Relaxed surfaces of Sc2TiCo5B2 (P4/mbm)

Miller indices refer to the conventional cell with roughly a = 8.6 Å, c = 3.0 Å. A slab's termination, or an adsorbate's site, needn't be the most stable one. Unless it was free, the lattice is the bulk crystal's, which may come from another functional.

A (210) slab (12 B, 30 Co, 12 Sc and 6 Ti atoms), relaxed in PBEsol with the first 26 atoms held:
60
Lattice="2.9454 0 0 0 19.4159 0 0 0 26.7467" pbc="T T F"
Sc 0 12.33 11.333
Co 1.473 1.616 11.374
Co 1.473 5.825 11.432
Ti 0 15.533 11.432
Co 1.473 10.034 11.49
Sc 0 18.736 11.53
Sc 0 7.865 12.112
B 0 5.36 12.825
Co 1.473 14.072 12.836
B 0 10.256 12.909
Co 1.473 16.937 12.892
Co 1.473 3.941 13.048
Ti 0 1.942 13.373
Co 1.473 11.65 13.373
Co 1.473 19.358 13.699
B 0 13.043 13.838
Co 1.473 6.362 13.855
Co 1.473 9.227 13.911
B 0 17.939 13.921
Sc 0 15.434 14.635
Sc 0 4.563 15.216
Ti 0 7.766 15.315
Co 1.473 13.265 15.257
Co 1.473 17.474 15.315
Co 1.473 2.267 15.373
Sc 0 10.969 15.414
Sc 0 0.621 7.493
Co 1.473 17.831 7.682
Ti 0 4.025 7.755
Sc 0 15.707 8.183
Co 1.473 2.458 8.921
Co 1.473 5.277 9.035
B 0 18.022 9.01
B 0 13.095 9.09
Co 1.473 11.762 9.286
Co 1.473 0.038 9.483
Ti 0 9.672 9.459
Co 1.473 14.217 9.75
Co 1.473 7.743 9.855
B 0 1.412 9.963
B 0 6.366 9.953
Co 1.473 16.976 10.032
Sc 0 3.806 10.783
Sc 0 0.078 15.996
Co 1.473 6.317 16.708
Co 1.473 9.149 16.745
B 0 2.422 16.829
Co 1.473 15.562 16.867
B 0 17.001 16.866
Co 1.473 3.859 17.246
Ti 0 13.603 17.286
Co 1.473 11.623 17.459
Co 1.473 18.098 17.62
B 0 5.286 17.748
Co 1.473 1.399 17.751
B 0 10.197 17.821
Sc 0 7.706 18.517
Co 1.473 5.443 19.069
Co 1.473 9.807 19.063
Sc 0 3.176 19.186

A (221) slab (20 B, 50 Co, 20 Sc and 10 Ti atoms), relaxed in PBEsol with the first 34 atoms held:
100
Lattice="10.4927 0 0 3.3071 9.9579 0 0 0 25.5268" pbc="T T F"
Co 4.367 1.99 10.817
Co 10.165 8.496 10.817
Co 6.412 6.839 11.049
Co 4.919 8.908 11.049
Sc 7.581 9.256 11.275
Co 6.359 0.803 11.701
B 11.572 4.565 11.746
Co 2.766 5.782 11.701
B 4.452 6.999 11.655
Sc 8.444 2.307 12.127
Co 11.106 2.655 12.352
Co 9.613 4.724 12.352
Co 5.86 3.068 12.584
Co 11.658 9.573 12.584
Ti 0.286 0.206 12.763
B 4.672 1.397 12.763
Sc 3.198 3.441 12.763
Ti 7.186 5.185 12.763
Sc 11.173 6.929 12.763
B 9.699 8.973 12.763
Co 2.713 0.797 12.943
Co 8.511 7.303 12.943
Co 4.758 5.646 13.174
Co 3.265 7.715 13.174
Sc 5.927 8.063 13.4
Co 11.605 4.588 13.826
B 2.799 5.805 13.78
Co 8.012 9.567 13.826
B 9.919 3.372 13.872
Sc 6.79 1.114 14.252
Co 9.452 1.462 14.478
Co 7.959 3.531 14.478
Co 4.206 1.874 14.709
Co 10.004 8.38 14.709
B 4.256 6.857 7.615
Co 5.851 8.008 7.693
Sc 11.807 4.734 7.822
Co 3.88 5.001 8.26
Sc 6.574 5.78 8.342
Co 2.376 7.085 8.26
Sc 3.964 9.396 8.342
Ti 3.542 2.515 8.48
Ti 10.403 7.548 8.48
B 9.663 1.35 8.623
Co 1.075 2.042 8.611
B 7.92 3.766 8.623
Co 9.177 5.355 8.611
Co 5.969 3.224 8.847
Co 11.841 9.627 8.847
Co 3.262 0.161 9.042
Sc 5.966 0.519 9.001
Co 8.081 8.023 9.042
Co 7.99 1.98 9.551
B 2.704 5.737 9.65
Co 4.444 6.993 9.612
B 6.101 8.188 9.562
Sc 10.088 3.494 9.965
Co 2.275 3.84 10.206
Co 11.261 5.927 10.206
Co 10.009 0.807 10.535
Co 7.513 4.266 10.535
Ti 1.933 1.377 10.623
Sc 4.866 4.64 10.627
Ti 8.816 6.38 10.623
Sc 12.837 8.134 10.627
B 8.023 0.204 10.667
B 6.315 2.571 10.667
B 3.037 0.211 14.88
Sc 1.53 2.23 14.879
Ti 5.555 3.998 14.889
Sc 9.499 5.728 14.879
B 8.058 7.795 14.88
Ti 12.446 8.991 14.889
Co 6.88 6.094 15.011
Co 4.359 9.587 15.011
Co 3.127 4.443 15.318
Co 12.102 6.546 15.318
Sc 4.274 6.87 15.502
Co 9.918 3.371 15.935
B 11.687 4.648 15.855
B 8.278 2.187 16.041
Co 6.399 8.403 15.976
Co 7.813 0.255 16.4
Co 6.298 2.356 16.4
Sc 8.393 9.842 16.514
Co 2.505 0.79 16.691
Co 8.439 7.107 16.691
B 6.5 6.577 16.948
B 4.698 9.075 16.948
Co 5.197 5.006 16.973
Co 2.797 8.333 16.973
Ti 4.017 2.853 17.076
Ti 10.874 7.892 17.076
Sc 10.277 1.051 17.16
Co 1.616 3.281 17.208
Sc 7.829 4.443 17.16
Co 10.523 5.478 17.208
Sc 2.597 5.66 17.748
B 10.384 3.707 17.818
Co 4.924 7.339 17.812

A (110) slab (8 B, 20 Co, 8 Sc and 4 Ti atoms), relaxed in PBEsol:
40
Lattice="2.9454 0 0 0 12.2797 0 0 0 27.1797" pbc="T T F"
Ti 0 12.066 7.606
Sc 0 3.186 8.394
Co 1.473 10.499 8.483
Co 1.473 7.848 8.586
B 0 9.112 8.952
Co 1.473 0.944 9.169
Co 1.473 5.314 9.265
Co 1.473 3.085 10.426
B 0 4.607 10.429
B 0 1.609 10.467
Sc 0 7.083 10.57
Co 1.473 9.211 10.578
Sc 0 11.341 10.555
Co 1.473 0.962 11.751
Co 1.473 5.184 11.804
B 0 9.215 12.017
Sc 0 3.087 12.618
Co 1.473 7.948 12.716
Co 1.473 10.489 12.689
Ti 0 0.008 13.582
Ti 0 6.147 13.598
Co 1.473 1.808 14.464
Co 1.473 4.349 14.491
Sc 0 9.227 14.561
B 0 3.075 15.163
Co 1.473 7.102 15.429
Co 1.473 11.324 15.375
Sc 0 0.944 16.609
Co 1.473 3.071 16.602
Sc 0 5.201 16.625
B 0 7.748 16.713
Co 1.473 9.225 16.754
B 0 10.747 16.75
Co 1.473 11.454 17.915
Co 1.473 7.084 18.011
B 0 2.972 18.228
Co 1.473 1.708 18.594
Co 1.473 4.359 18.697
Sc 0 9.326 18.786
Ti 0 5.926 19.573

A (100) slab (8 B, 20 Co, 8 Sc and 4 Ti atoms), relaxed in PBEsol with the first 20 atoms held:
40
Lattice="2.9454 0 0 0 8.6831 0 0 0 31.7842" pbc="T T F"
Sc 0 1.521 11.792
Co 1.473 3.738 12.205
Co 1.473 8.08 12.678
Sc 0 5.862 13.092
B 0 3.303 13.574
Co 1.473 1.934 14.009
Ti 0 0 14.612
Co 1.473 4.342 14.612
Co 1.473 6.749 15.215
B 0 5.38 15.651
Sc 0 2.821 16.133
Co 1.473 0.603 16.547
Co 1.473 4.945 17.02
Sc 0 7.162 17.433
B 0 1.039 17.915
Co 1.473 2.407 18.351
Co 1.473 0 18.954
Ti 0 4.342 18.954
Co 1.473 6.276 19.557
B 0 7.644 19.993
Sc 0 2.876 7.57
Co 1.473 0.696 7.918
Co 1.473 4.834 8.512
Sc 0 7.123 8.679
B 0 1.015 9.204
Co 1.473 2.389 9.72
Ti 0 4.363 10.253
Co 1.473 8.654 10.257
Co 1.473 6.292 10.884
B 0 7.645 11.289
Sc 0 1.512 20.495
Co 1.473 3.721 20.919
Co 1.473 8.081 21.381
Sc 0 5.813 21.695
B 0 3.24 22.351
Co 1.473 1.863 22.633
Ti 0 0.042 23.355
Co 1.473 4.264 23.4
Co 1.473 6.732 23.707
B 0 5.482 24.006

A (211) slab (20 B, 50 Co, 20 Sc and 10 Ti atoms), relaxed in PBEsol with the first 34 atoms held:
100
Lattice="9.169 0 0 -1.8923 10.3206 0 0 0 26.3878" pbc="T T F"
Sc 3.659 2.754 11.065
Co 4.524 0.206 11.202
Co 4.026 5.448 11.33
Co 6.429 7.009 11.296
Sc 3.944 8.14 11.416
B 6.368 8.99 11.847
B 2.257 6.331 11.898
Co 1.175 2.393 12.143
Ti 2.219 0.116 12.178
Co 6.804 0.116 12.178
Co 1.371 8.161 12.214
B 5.347 1.564 12.51
B 0.289 4.222 12.459
Sc 7.771 2.414 12.941
Co 7.689 5.105 13.027
Co 5.286 3.545 13.061
Co 9.083 0.027 13.155
Sc -1.113 7.8 13.292
Sc 2.713 4.261 13.411
Co 0.8 6.031 13.352
Ti 5.384 6.031 13.352
Co 3.578 1.713 13.549
Co 5.482 8.516 13.643
Co 3.08 6.956 13.676
Sc 2.998 9.647 13.763
B 7.314 0.177 14.194
B 1.311 7.839 14.244
Ti 1.273 1.624 14.525
Co 5.858 1.624 14.525
Co 0.229 3.901 14.49
Co 0.425 9.668 14.56
B -0.657 5.73 14.806
B 4.401 3.072 14.856
Sc 6.825 3.921 15.288
Ti 2.26 7.51 7.561
Co 6.717 7.6 7.734
Co 3.159 5.24 7.78
Co 1.102 9.815 7.841
B 2.125 1.27 7.919
B 5.285 8.947 7.91
Sc -1.411 9.747 8.083
Sc 0.751 4.768 8.432
Co 7.192 0.557 8.515
Sc 4.619 1.239 8.537
Co 0.364 2.055 8.505
Co 0.008 7.367 8.535
Ti 7.222 3.087 8.607
Co 2.645 3.02 8.704
Co 3.555 9.014 8.871
Sc 4.926 6.559 8.971
Co 4.978 3.894 9.104
Co 7.416 5.502 9.063
B 7.357 7.511 9.526
B 3.209 4.798 9.621
Co 2.32 6.652 9.821
Co 2.136 0.88 9.895
Ti 1.237 8.917 9.874
Co 5.859 8.907 9.862
B 1.232 2.752 10.125
B 6.252 0.081 10.167
Sc 8.712 0.901 10.58
Co -0.554 3.593 10.641
Co 6.238 2.048 10.679
Sc -0.156 6.273 10.926
Co -1.049 8.862 10.852
Co 1.722 4.542 10.996
Ti 6.33 4.535 10.978
Co 4.357 5.032 15.396
Co 6.737 6.574 15.379
Co 8.163 1.532 15.521
Sc 7.086 9.323 15.629
Co -0.15 7.527 15.731
Ti 4.454 7.516 15.702
Sc 1.745 5.775 15.752
Co 2.631 3.202 15.886
Co 4.541 10.01 16.027
Sc 3.94 0.838 16.08
Co 2.154 8.461 16.06
B 6.408 1.643 16.509
B 0.381 9.305 16.546
Co 1.385 0.89 16.83
Co -0.73 5.366 16.82
Ti 0.382 3.132 16.92
Co 4.874 3.139 16.852
B 3.497 4.58 17.209
B 7.56 7.138 17.202
Co 3.368 6.581 17.549
Co 5.828 8.151 17.509
Co 7.223 3.02 17.668
Sc 5.83 5.443 17.817
Co -1.07 9.003 17.889
Co 1.708 4.753 17.975
Sc 8.087 0.559 18.142
Co 5.452 1.051 18.136
Ti 3.603 8.889 18.124
Sc 0.749 7.3 18.209
Co 1.333 9.966 18.158
Sc 3.023 2.424 18.526
B 5.628 2.845 18.65
B 1.526 0.297 18.663
